Relaxed surfaces of NbTaC2 (I41/amd)

Miller indices refer to the conventional cell with roughly a = 4.5 Å, c = 8.9 Å. A slab's termination, or an adsorbate's site, needn't be the most stable one. Unless it was free, the lattice is the bulk crystal's, which may come from another functional.

A (001) slab (12 C, 6 Nb and 6 Ta atoms), relaxed in r2SCAN:
24
Lattice="4.4712 0 0 0 4.4712 0 0 0 26.1271" pbc="T T F"
C 2.236 0 7.449
C 0 2.236 7.403
Nb 0 0 7.62
Ta 2.236 2.236 7.609
C 0 0 9.707
Ta 2.236 0 9.746
C 2.236 2.236 9.661
Nb 0 2.236 9.758
Ta 0 0 11.916
Nb 2.236 2.236 11.913
C 2.236 0 11.958
C 0 2.236 11.985
C 0 0 14.142
Nb 2.236 0 14.214
Ta 0 2.236 14.211
C 2.236 2.236 14.169
Nb 0 0 16.369
C 0 2.236 16.42
Ta 2.236 2.236 16.381
C 2.236 0 16.466
Ta 2.236 0 18.518
Nb 0 2.236 18.507
C 0 0 18.724
C 2.236 2.236 18.679

A (100) slab (20 C, 10 Nb and 10 Ta atoms), relaxed in r2SCAN:
40
Lattice="4.4712 0 0 0 8.9492 0 0 0 23.8424" pbc="T T F"
C 0 2.259 7.41
C 2.236 4.494 7.377
C 0 6.692 7.377
C 2.236 8.927 7.41
Nb 2.236 2.251 7.576
Ta 0 4.484 7.586
Ta 2.236 6.702 7.586
Nb 0 8.936 7.576
C 0 0.017 9.683
Ta 2.236 0.012 9.694
Ta 0 2.225 9.694
C 2.236 2.221 9.683
C 0 4.459 9.678
Nb 2.236 4.459 9.686
Nb 0 6.728 9.686
C 2.236 6.727 9.678
Nb 2.236 2.248 11.921
C 0 2.263 11.921
Ta 0 4.483 11.921
C 2.236 4.498 11.921
C 0 6.688 11.921
Ta 2.236 6.704 11.921
Nb 0 8.939 11.921
C 2.236 8.924 11.921
Ta 2.236 0.012 14.148
Ta 0 2.225 14.148
C 0 0.017 14.16
C 2.236 2.221 14.16
C 0 4.459 14.165
Nb 2.236 4.459 14.157
Nb 0 6.728 14.157
C 2.236 6.727 14.165
Nb 2.236 2.251 16.266
Ta 0 4.484 16.256
Ta 2.236 6.702 16.256
Nb 0 8.936 16.266
C 0 2.259 16.432
C 2.236 8.927 16.432
C 2.236 4.494 16.466
C 0 6.692 16.466
